Relaxed surfaces of Ba13Bi14Au14 (P-3)

Miller indices refer to the conventional cell with roughly a = 12.9 Å, c = 9.6 Å. A slab's termination, or an adsorbate's site, needn't be the most stable one. Unless it was free, the lattice is the bulk crystal's, which may come from another functional.

A (0001) slab (28 Au, 26 Ba and 28 Bi atoms), relaxed in r2SCAN:
82
Lattice="12.9394 0 0 -6.4697 11.2058 0 0 0 34.9637" pbc="T T F"
Ba 1.023 4.625 8.389
Ba -2.976 8.007 8.389
Ba 1.953 9.779 8.389
Bi 6.47 3.735 10.04
Bi 10.267 0.732 10.148
Bi 1.97 1.949 10.148
Bi 7.172 8.526 10.148
Bi -1.898 5.29 10.161
Bi 2.838 6.917 10.161
Bi -0.939 10.205 10.161
Au 0 7.471 10.29
Au 7.453 1.136 10.504
Au -0.721 2.716 10.511
Au 3.727 4.183 10.504
Au 8.229 5.887 10.504
Au 4.478 9.223 10.511
Au -3.757 10.472 10.511
Ba 0 0 12.7
Ba 4.644 1.613 12.661
Ba 9.22 3.216 12.661
Ba 0.961 4.782 12.712
Ba 5.544 6.377 12.661
Ba -2.809 7.983 12.712
Ba 1.848 9.647 12.712
Au 10.134 0.538 15.028
Au 1.869 2.16 15.028
Au -1.816 5.291 15.039
Au 2.796 6.988 15.039
Au 7.406 8.507 15.028
Au -0.98 10.133 15.039
Bi 7.361 1.06 15.124
Bi -0.912 2.62 15.107
Au 6.47 3.735 15.134
Bi 3.708 4.301 15.124
Bi 8.341 5.844 15.124
Bi 0 7.471 15.093
Bi 4.657 9.106 15.107
Bi -3.745 10.686 15.107
Ba 4.545 1.585 17.485
Ba 9.294 3.144 17.485
Ba 0.9 4.729 17.479
Ba 5.57 6.477 17.485
Ba -2.824 8.062 17.479
Ba 1.924 9.62 17.479
Bi -1.871 5.362 19.84
Bi 2.762 6.905 19.84
Au 0 7.471 19.83
Bi -0.891 10.145 19.84
Bi 10.215 0.52 19.857
Au 7.449 1.073 19.924
Bi 1.813 2.1 19.857
Au -0.937 2.698 19.936
Bi 6.47 3.735 19.87
Au 3.674 4.218 19.924
Au 8.286 5.915 19.924
Bi 7.382 8.586 19.857
Au 4.601 9.045 19.936
Au -3.665 10.668 19.936
Ba 0 0 22.264
Ba 4.621 1.559 22.252
Ba 9.279 3.223 22.252
Ba 0.925 4.828 22.303
Ba 5.509 6.424 22.252
Ba -2.751 7.99 22.303
Ba 1.825 9.593 22.303
Au 10.227 0.733 24.453
Au 1.991 1.982 24.453
Au -1.759 5.319 24.459
Au 2.743 7.023 24.459
Au 7.191 8.49 24.453
Au -0.984 10.07 24.459
Au 6.47 3.735 24.674
Bi 7.409 1.001 24.802
Bi -0.703 2.68 24.816
Bi 3.632 4.289 24.802
Bi 8.368 5.916 24.802
Bi 4.5 9.257 24.816
Bi -3.797 10.474 24.816
Bi 0 7.471 24.924
Ba 4.517 1.427 26.575
Ba 9.445 3.199 26.575
Ba 5.447 6.581 26.575
